Relaxed structures: Cs4BeBi2

In Cs4BeBi2, a fraction x of the Cs atoms was replaced by K. Every composition used one cell of 7 atoms with 4 of these sites, and the atoms and the lattice relaxed.

Cs4BeBi2 (R-3m), relaxed in HSE06 (our DFT code):
{"group": "R-3m", "cell": {"a": 6.568, "c": 29.977}, "sites": [["Be", "3a", 0, 0, 0], ["Bi", "6c", 0, 0, 0.0783], ["Cs", "6c", 0, 0, 0.2083], ["Cs", "6c", 0, 0, 0.3663]]}

Cs4BeBi2 (R-3m), relaxed in WC (GPAW):
{"group": "R-3m", "cell": {"a": 6.43, "c": 29.658}, "sites": [["Be", "3a", 0, 0, 0], ["Bi", "6c", 0, 0, 0.0791], ["Cs", "6c", 0, 0, 0.2081], ["Cs", "6c", 0, 0, 0.3654]]}

Cs4BeBi2 (R-3m), relaxed in r2SCAN+SOC (our DFT code):
{"group": "R-3m", "cell": {"a": 6.553, "c": 29.985}, "sites": [["Be", "3a", 0, 0, 0], ["Bi", "6c", 0, 0, 0.0783], ["Cs", "6c", 0, 0, 0.208], ["Cs", "6c", 0, 0, 0.3649]]}

Cs3KBeBi2 (R3m), relaxed in PBEsol (our DFT code):
{"group": "R3m", "cell": {"a": 6.362, "c": 28.806}, "sites": [["Be", "3a", 0, 0, 0.999], ["Bi", "3a", 0, 0, 0.0809], ["Bi", "3a", 0, 0, 0.9182], ["Cs", "3a", 0, 0, 0.209], ["Cs", "3a", 0, 0, 0.3672], ["Cs", "3a", 0, 0, 0.6346], ["K", "3a", 0, 0, 0.7911]]}

Cs3KBeBi2 (R3m), relaxed in r2SCAN (our DFT code):
{"group": "R3m", "cell": {"a": 6.493, "c": 29.075}, "sites": [["Be", "3a", 0, 0, 0.9989], ["Bi", "3a", 0, 0, 0.0801], ["Bi", "3a", 0, 0, 0.9186], ["Cs", "3a", 0, 0, 0.2089], ["Cs", "3a", 0, 0, 0.3669], ["Cs", "3a", 0, 0, 0.6348], ["K", "3a", 0, 0, 0.7918]]}

Cs2K2BeBi2 (R3m), relaxed in PBEsol (our DFT code):
{"group": "R3m", "cell": {"a": 6.197, "c": 29.24}, "sites": [["Be", "3a", 0, 0, 0.9967], ["Bi", "3a", 0, 0, 0.0767], ["Bi", "3a", 0, 0, 0.9163], ["Cs", "3a", 0, 0, 0.6356], ["Cs", "3a", 0, 0, 0.7909], ["K", "3a", 0, 0, 0.2111], ["K", "3a", 0, 0, 0.3727]]}

Cs2K2BeBi2 (R3m), relaxed in r2SCAN (our DFT code):
{"group": "R3m", "cell": {"a": 6.301, "c": 29.56}, "sites": [["Be", "3a", 0, 0, 0.0035], ["Bi", "3a", 0, 0, 0.0831], ["Bi", "3a", 0, 0, 0.9243], ["Cs", "3a", 0, 0, 0.209], ["Cs", "3a", 0, 0, 0.3637], ["K", "3a", 0, 0, 0.6272], ["K", "3a", 0, 0, 0.7891]]}

Cs2K2BeBi2 (R3m), relaxed in WC (GPAW):
{"group": "R3m", "cell": {"a": 6.199, "c": 29.254}, "sites": [["Be", "3a", 0, 0, 0.0033], ["Bi", "3a", 0, 0, 0.0837], ["Bi", "3a", 0, 0, 0.9233], ["Cs", "3a", 0, 0, 0.209], ["Cs", "3a", 0, 0, 0.3648], ["K", "3a", 0, 0, 0.6269], ["K", "3a", 0, 0, 0.789]]}

Cs2K2BeBi2 (R3m), relaxed in r2SCAN+SOC (our DFT code):
{"group": "R3m", "cell": {"a": 6.303, "c": 29.502}, "sites": [["Be", "3a", 0, 0, 0.9967], ["Bi", "3a", 0, 0, 0.0762], ["Bi", "3a", 0, 0, 0.9169], ["Cs", "3a", 0, 0, 0.6356], ["Cs", "3a", 0, 0, 0.7909], ["K", "3a", 0, 0, 0.2108], ["K", "3a", 0, 0, 0.3729]]}

CsK3BeBi2 (R3m), relaxed in PBEsol (our DFT code):
{"group": "R3m", "cell": {"a": 6.13, "c": 28.047}, "sites": [["Be", "3a", 0, 0, 0.0035], ["Bi", "3a", 0, 0, 0.0868], ["Bi", "3a", 0, 0, 0.9197], ["Cs", "3a", 0, 0, 0.3655], ["K", "3a", 0, 0, 0.2099], ["K", "3a", 0, 0, 0.6233], ["K", "3a", 0, 0, 0.7914]]}

CsK3BeBi2 (R3m), relaxed in r2SCAN (our DFT code):
{"group": "R3m", "cell": {"a": 6.222, "c": 28.235}, "sites": [["Be", "3a", 0, 0, 0.0038], ["Bi", "3a", 0, 0, 0.0866], ["Bi", "3a", 0, 0, 0.9203], ["Cs", "3a", 0, 0, 0.3651], ["K", "3a", 0, 0, 0.2097], ["K", "3a", 0, 0, 0.6228], ["K", "3a", 0, 0, 0.7918]]}

K4BeBi2 (R-3m), relaxed in PBEsol (our DFT code):
{"group": "R-3m", "cell": {"a": 5.963, "c": 28.145}, "sites": [["Be", "3a", 0, 0, 0], ["Bi", "6c", 0, 0, 0.083], ["K", "6c", 0, 0, 0.2091], ["K", "6c", 0, 0, 0.3726]]}

K4BeBi2 (R-3m), relaxed in r2SCAN (our DFT code):
{"group": "R-3m", "cell": {"a": 6.03, "c": 28.337}, "sites": [["Be", "3a", 0, 0, 0], ["Bi", "6c", 0, 0, 0.0826], ["K", "6c", 0, 0, 0.2088], ["K", "6c", 0, 0, 0.3727]]}

K4BeBi2 (R-3m), relaxed in WC (GPAW):
{"group": "R-3m", "cell": {"a": 5.956, "c": 28.124}, "sites": [["Be", "3a", 0, 0, 0], ["Bi", "6c", 0, 0, 0.0831], ["K", "6c", 0, 0, 0.209], ["K", "6c", 0, 0, 0.3729]]}

K4BeBi2 (R-3m), relaxed in r2SCAN+SOC (our DFT code):
{"group": "R-3m", "cell": {"a": 6.028, "c": 28.302}, "sites": [["Be", "3a", 0, 0, 0], ["Bi", "6c", 0, 0, 0.0828], ["K", "6c", 0, 0, 0.209], ["K", "6c", 0, 0, 0.3729]]}
